Relaxed structures: Fm-3m ThP(100) on Fm-3m TiN(100)

1 cell of ThP(100) on 2 of TiN(100), with [01-1] along [001]; the film is strained by +2.2% and +2.2% in the plane and −0.4% along its normal. The learned potential PET-MAD placed the film on the substrate, for up to three pairs of terminations. DFT then relaxed up to 6 Å on each side of the interface, with the rest of the substrate held and the rest of the film rigid, and the same atoms of each slab alone.

The interface (12 N, 4 P, 4 Th and 12 Ti atoms), relaxed in r2SCAN+rVV10:
32
Lattice="2.9929 2.9929 0 -2.9929 2.9929 0 0 0 35.84" pbc="T T F"
N -2.991 2.993 6.83
N 0.001 2.993 6.83
Ti -1.496 4.487 7.013
Ti 1.497 4.487 7.013
Ti -0.002 2.991 9.014
Ti 2.991 2.991 9.014
N -1.497 4.488 8.994
N 1.496 4.488 8.994
Ti 1.494 1.496 11.094
N 0 2.992 11.123
Ti 1.494 4.489 11.094
N 0 5.984 11.123
N 1.495 1.496 13.181
Ti -0.001 2.993 13.245
Ti 2.992 2.992 13.245
N 1.495 4.489 13.208
Ti -1.496 1.498 15.333
Ti 1.496 1.496 15.297
N 0 0.001 15.367
N 0 2.993 15.367
N 1.497 1.497 17.343
Ti 0 0 17.374
Ti 0.001 2.995 17.374
N -1.495 1.498 17.633
Th -1.482 1.506 20.268
P -1.48 4.5 20.296
P -1.476 1.511 23.168
Th -1.476 4.503 23.202
Th -1.473 1.512 26.085
P -1.476 4.503 26.093
Th -1.476 4.497 28.84
P -1.473 1.505 29.058

The strained slab of Fm-3m ThP(100) alone (4 P and 4 Th atoms), relaxed in r2SCAN+rVV10:
8
Lattice="2.9929 2.9929 0 -2.9929 2.9929 0 0 0 22.4" pbc="T T F"
P -1.462 4.51 6.778
Th -1.463 1.517 6.994
P -1.463 1.52 9.754
Th -1.463 4.513 9.775
Th -1.462 1.524 12.644
P -1.464 4.515 12.652
Th -1.464 4.508 15.399
P -1.462 1.517 15.617
